Relaxed point defects in WS4B2 (P-6)

Each is one defect in a periodic cell, named by the atoms that it adds and removes. Nearby atoms may have rearranged, and its site needn't be the most stable one. Unless it was free, the lattice is the bulk crystal's, which may come from another functional.

S in place of one B atom (B41S85W21, charge -1), loosely relaxed in r2SCAN+rVV10:
147
Lattice="0 0 13.6322 12.291 7.0962 0 0 14.1924 0" pbc="T T T"
W 4.663 4.061 0.005
W 7.01 6.079 0.012
W 4.079 7.1 0.005
W 12.283 7.1 0
W 1.164 8.118 0.002
W 9.357 8.113 0.009
W 6.424 9.123 0.014
W 3.501 10.143 0.009
W 0.571 11.155 0.003
W 8.762 11.158 0.008
W 5.838 12.17 0.01
W 2.912 13.181 0.004
W 11.111 13.182 0.002
W 8.182 14.194 0.007
W 5.257 15.214 0.006
W 10.526 16.218 0.002
W 7.597 17.235 0.007
W 9.933 19.266 0.007
S 0.574 1.692 1.585
S 2.896 3.722 1.573
S 8.182 4.732 1.601
S 5.247 5.748 1.597
S 2.329 6.76 1.59
S 10.53 6.763 1.595
S 7.603 7.772 1.597
S 4.666 8.785 1.6
S 1.74 9.807 1.592
S 9.942 9.811 1.589
S 7.008 10.816 1.597
S 4.082 11.833 1.6
S 12.277 11.824 1.582
S 1.155 12.845 1.595
S 9.356 12.847 1.595
S 6.429 13.862 1.597
S 3.502 14.874 1.588
S 11.699 14.871 1.588
S 8.769 15.883 1.596
S 5.836 16.908 1.594
S 11.104 17.909 1.59
S 0.6 6.173 4.667
S 3.691 3.677 4.796
S 0.608 3.041 5.044
S 6.45 5.085 5.138
S 9.374 6.073 5.133
S 1.784 9.084 5.12
S 9.956 9.111 5.124
S 2.351 12.125 5.123
S 10.435 12.099 5.11
S 5.277 13.163 5.127
S 0.016 14.171 5.103
S 8.194 14.167 5.125
S 2.917 15.121 5.11
S 11.029 15.283 5.114
S 5.94 16.168 5.131
S 8.761 17.252 5.138
S 11.713 18.239 5.129
S 4.232 7.188 5.216
S 7.056 8.121 5.174
S 4.701 10.164 5.156
S 7.587 11.127 5.158
B 2.422 2.69 5.833
B 0.494 7.706 5.834
B 12.244 11.868 5.807
B 5.258 3.65 5.885
B 11.743 8.794 5.906
B 1.187 10.773 5.944
B 1.766 13.803 5.949
B 9.928 13.835 5.927
B 4.697 14.852 5.934
B 8.185 4.73 5.968
B 5.933 6.766 6.028
B 8.821 7.77 5.972
B 3.554 8.832 6.002
B 6.438 9.808 6.001
B 9.32 10.789 5.973
B 4.106 11.835 5.972
B 7.021 12.83 5.972
B 7.639 15.84 5.973
B 10.49 16.923 5.967
B 11.139 19.934 5.952
S 2.848 6.059 6.17
B 2.379 2.73 7.571
B 5.277 3.707 7.624
B 0.03 4.747 7.556
B 0.577 7.727 7.587
B 11.743 8.792 7.632
B 8.823 7.773 7.698
B 3.541 8.812 7.731
B 6.451 9.809 7.725
B 1.183 10.795 7.67
B 9.37 10.799 7.688
B 4.108 11.841 7.698
B 7.03 12.842 7.699
B 1.763 13.837 7.67
B 9.952 13.843 7.655
B 4.693 14.867 7.66
B 7.636 15.864 7.693
B 10.529 16.91 7.684
B 8.207 18.919 7.693
B 11.141 19.938 7.68
B 5.915 6.768 7.752
B 3.035 5.854 7.962
S 0.627 3.07 8.408
S 0.021 0.013 8.504
S 3.563 4.031 8.519
S 6.455 5.045 8.523
S 1.147 6.085 8.534
S 9.388 6.075 8.528
S 1.743 9.087 8.476
S 10.001 9.121 8.509
S 7.631 11.16 8.545
S 2.351 12.155 8.524
S 10.577 12.159 8.469
S 5.272 13.192 8.528
S 8.215 14.18 8.532
S 2.932 15.23 8.465
S 11.127 15.199 8.473
S 5.866 16.215 8.492
S 8.79 17.233 8.539
S 11.729 18.248 8.512
S 7.081 8.126 8.556
S 4.697 10.173 8.562
S 4.2 7.185 8.686
S 0.572 1.691 12.036
S 2.909 3.721 12.042
S 2.331 6.766 12.041
S 10.524 6.764 12.048
S 1.745 9.809 12.048
S 4.085 11.831 12.049
S 12.275 11.832 12.036
S 1.157 12.844 12.042
S 9.352 12.845 12.047
S 3.507 14.868 12.046
S 11.7 14.87 12.047
S 8.766 15.883 12.048
S 8.18 4.735 12.05
S 5.254 5.751 12.052
S 7.6 7.773 12.063
S 4.672 8.79 12.055
S 9.932 9.809 12.051
S 7.004 10.813 12.058
S 6.429 13.859 12.05
S 5.84 16.907 12.052
S 11.102 17.911 12.05
W 2.329 2.028 13.627
W 1.737 5.074 13.625
W 11.693 10.141 13.626

S in place of one B atom (B41S85W21, charge -3), loosely relaxed in r2SCAN+rVV10:
147
Lattice="0 0 13.6322 12.291 7.0962 0 0 14.1924 0" pbc="T T T"
W 2.311 2.052 0.015
W 4.644 4.084 0.021
W 1.719 5.1 0.015
W 6.992 6.107 0.021
W 4.069 7.128 0.019
W 12.263 7.121 0.014
W 1.144 8.141 0.017
W 9.338 8.137 0.019
W 6.404 9.149 0.018
W 3.486 10.165 0.01
W 11.681 10.168 0.014
W 0.552 11.181 0.013
W 8.75 11.181 0.02
W 5.818 12.193 0.018
W 2.898 13.207 0.015
W 11.095 13.204 0.02
W 8.164 14.22 0.021
W 5.241 15.239 0.021
W 10.509 16.241 0.017
W 7.578 17.26 0.021
W 9.917 19.288 0.017
S 0.555 1.715 1.603
S 2.882 3.745 1.594
S 8.165 4.758 1.61
S 5.233 5.777 1.611
S 2.315 6.79 1.607
S 10.509 6.787 1.606
S 7.58 7.798 1.605
S 4.651 8.818 1.603
S 1.727 9.835 1.599
S 9.922 9.832 1.602
S 6.989 10.84 1.604
S 4.065 11.855 1.607
S 12.261 11.853 1.61
S 1.141 12.869 1.604
S 9.336 12.871 1.61
S 6.411 13.883 1.609
S 3.487 14.898 1.605
S 11.684 14.892 1.608
S 8.752 15.908 1.609
S 5.818 16.932 1.612
S 11.088 17.932 1.601
S 0.694 6.174 4.738
S 3.703 3.616 4.764
S 4.41 7.418 4.783
S 0.641 3.064 5.103
S 6.43 5.085 5.109
S 9.384 6.087 5.129
S 7.128 8.137 5.146
S 1.772 9.071 5.115
S 10 9.131 5.14
S 4.698 10.203 5.134
S 7.611 11.148 5.147
S 2.356 12.123 5.13
S 10.475 12.119 5.134
S 5.287 13.181 5.136
S 0.025 14.183 5.124
S 8.213 14.177 5.137
S 2.92 15.113 5.138
S 11.054 15.274 5.14
S 5.941 16.169 5.141
S 8.765 17.255 5.135
S 11.718 18.243 5.135
B 2.442 2.699 5.877
B 5.244 3.664 5.883
B 8.166 4.747 5.941
B 0.004 4.803 5.876
B 5.841 6.825 5.888
B 0.541 7.697 5.879
B 3.591 8.748 5.886
B 11.767 8.815 5.934
B 1.197 10.756 5.937
B 9.946 13.841 5.947
B 4.707 14.854 5.947
B 8.848 7.801 5.97
B 6.448 9.81 5.951
B 9.342 10.806 5.976
B 4.126 11.847 5.969
B 7.035 12.837 5.97
B 1.77 13.787 5.964
B 7.646 15.846 5.975
B 10.492 16.925 5.969
B 11.138 19.937 5.953
S 2.883 5.727 6.337
B 2.407 2.73 7.625
B 5.244 3.71 7.632
B 0.041 4.78 7.629
B 5.828 6.782 7.638
B 0.588 7.708 7.631
B 3.551 8.735 7.635
B 8.182 4.741 7.665
B 8.827 7.782 7.686
B 11.754 8.803 7.66
B 6.449 9.802 7.679
B 1.192 10.774 7.661
B 9.367 10.806 7.69
B 4.114 11.833 7.687
B 7.035 12.838 7.698
B 1.766 13.814 7.681
B 9.955 13.846 7.677
B 4.698 14.858 7.675
B 7.636 15.866 7.691
B 10.518 16.917 7.684
B 11.138 19.937 7.682
B 2.936 5.74 8.041
S 0.637 3.072 8.444
S 1.775 9.072 8.447
S 6.423 5.079 8.459
S 9.376 6.077 8.515
S 7.054 8.113 8.492
S 9.996 9.126 8.518
S 4.692 10.137 8.5
S 7.62 11.147 8.527
S 2.353 12.132 8.522
S 10.549 12.155 8.499
S 5.28 13.177 8.531
S 0.02 14.198 8.514
S 8.212 14.184 8.536
S 2.934 15.189 8.485
S 11.117 15.218 8.488
S 5.875 16.211 8.494
S 8.774 17.253 8.526
S 11.732 18.243 8.508
S 3.58 3.94 8.659
S 1.057 6.103 8.686
S 4.192 7.181 8.67
S 0.556 1.716 12.055
S 2.889 3.745 12.066
S 8.162 4.758 12.062
S 5.235 5.776 12.063
S 2.315 6.79 12.06
S 10.507 6.787 12.06
S 7.581 7.797 12.068
S 4.655 8.812 12.055
S 1.726 9.832 12.058
S 9.919 9.833 12.066
S 6.99 10.841 12.067
S 4.068 11.857 12.054
S 12.26 11.857 12.055
S 1.142 12.87 12.057
S 9.335 12.871 12.063
S 6.412 13.885 12.064
S 3.491 14.898 12.062
S 11.683 14.892 12.062
S 8.75 15.908 12.063
S 5.82 16.932 12.065
S 11.085 17.933 12.061

S in place of one B atom (B41S85W21, charge -2, atomic moments summing to 0.6 μB), loosely relaxed in r2SCAN+rVV10:
147
Lattice="0 0 13.6322 12.291 7.0962 0 0 14.1924 0" pbc="T T T"
W 2.301 2.06 0.005
W 4.642 4.094 0.011
W 1.715 5.102 0.002
W 6.986 6.117 0.013
W 4.064 7.139 0.009
W 12.252 7.13 0.009
W 1.134 8.147 0.008
W 9.326 8.142 0.014
W 6.395 9.157 0.01
W 3.481 10.175 0.001
W 11.669 10.174 0.009
W 0.545 11.192 0.007
W 8.738 11.191 0.014
W 5.815 12.203 0.012
W 2.891 13.217 0.008
W 11.081 13.21 0.012
W 8.157 14.228 0.015
W 5.236 15.245 0.014
W 10.494 16.251 0.013
W 7.569 17.268 0.014
W 9.911 19.297 0.012
S 0.55 1.722 1.598
S 2.878 3.753 1.59
S 8.156 4.766 1.603
S 5.225 5.782 1.604
S 2.309 6.795 1.598
S 10.501 6.795 1.601
S 7.57 7.806 1.601
S 4.643 8.828 1.6
S 1.722 9.842 1.589
S 9.911 9.839 1.597
S 6.979 10.845 1.599
S 4.058 11.863 1.599
S 12.255 11.861 1.602
S 1.134 12.878 1.598
S 9.326 12.877 1.607
S 6.402 13.892 1.605
S 3.479 14.907 1.598
S 11.675 14.901 1.6
S 8.741 15.914 1.605
S 5.811 16.938 1.606
S 11.081 17.941 1.595
S 3.71 3.611 4.747
S 4.435 7.417 4.753
S 0.839 6.136 4.912
S 0.635 3.057 5.113
S 6.453 5.074 5.09
S 9.396 6.081 5.126
S 7.145 8.13 5.142
S 1.773 9.066 5.121
S 10.006 9.123 5.143
S 4.708 10.202 5.128
S 7.626 11.144 5.147
S 2.365 12.119 5.129
S 5.297 13.174 5.136
S 0.032 14.177 5.125
S 8.226 14.17 5.146
S 2.924 15.106 5.136
S 5.957 16.162 5.14
S 8.784 17.241 5.133
S 11.729 18.237 5.136
S 10.492 12.119 5.153
S 11.073 15.253 5.156
B 2.455 2.689 5.869
B 5.254 3.656 5.864
B 8.182 4.737 5.935
B 5.858 6.817 5.866
B 0.541 7.726 5.932
B 3.612 8.741 5.873
B 11.768 8.801 5.944
B 6.461 9.803 5.948
B 1.205 10.758 5.943
B 12.276 11.859 5.932
B 4.715 14.847 5.945
B 8.853 7.792 5.972
B 9.357 10.8 5.98
B 4.134 11.839 5.969
B 7.042 12.831 5.976
B 1.777 13.786 5.967
B 9.949 13.835 5.971
B 7.653 15.84 5.979
B 10.51 16.913 5.971
B 11.145 19.931 5.956
S 2.833 5.775 6.315
B 2.409 2.721 7.619
B 5.251 3.711 7.613
B 5.836 6.767 7.618
B 3.558 8.73 7.625
B 0.018 4.748 7.676
B 8.192 4.734 7.66
B 0.581 7.732 7.675
B 8.827 7.769 7.689
B 11.752 8.789 7.671
B 6.454 9.793 7.675
B 1.199 10.777 7.668
B 9.37 10.797 7.7
B 4.119 11.825 7.688
B 7.038 12.832 7.704
B 1.771 13.814 7.685
B 9.955 13.842 7.701
B 4.703 14.854 7.673
B 7.638 15.865 7.696
B 10.528 16.91 7.692
B 11.142 19.931 7.685
B 2.877 5.75 8.054
S 6.432 5.071 8.449
S 0.64 3.048 8.469
S 9.38 6.068 8.519
S 7.046 8.098 8.486
S 1.79 9.081 8.465
S 9.993 9.115 8.527
S 4.696 10.126 8.498
S 7.622 11.138 8.531
S 2.363 12.133 8.528
S 10.54 12.145 8.528
S 5.284 13.173 8.535
S 0.025 14.188 8.522
S 8.21 14.182 8.548
S 2.941 15.193 8.485
S 11.113 15.219 8.516
S 5.872 16.219 8.489
S 8.781 17.249 8.529
S 11.739 18.239 8.513
S 3.571 3.966 8.632
S 4.175 7.15 8.643
S 1.06 6.095 8.7
S 0.545 1.721 12.049
S 2.31 6.8 12.049
S 4.648 8.821 12.042
S 4.063 11.868 12.048
S 12.247 11.862 12.046
S 2.884 3.751 12.051
S 8.155 4.765 12.057
S 5.229 5.781 12.051
S 10.498 6.795 12.054
S 7.574 7.805 12.057
S 1.717 9.842 12.053
S 9.907 9.84 12.062
S 6.982 10.848 12.06
S 1.133 12.879 12.051
S 9.323 12.878 12.055
S 6.405 13.893 12.056
S 3.484 14.904 12.054
S 11.67 14.901 12.057
S 8.74 15.913 12.056
S 5.815 16.936 12.056
S 11.076 17.94 12.059
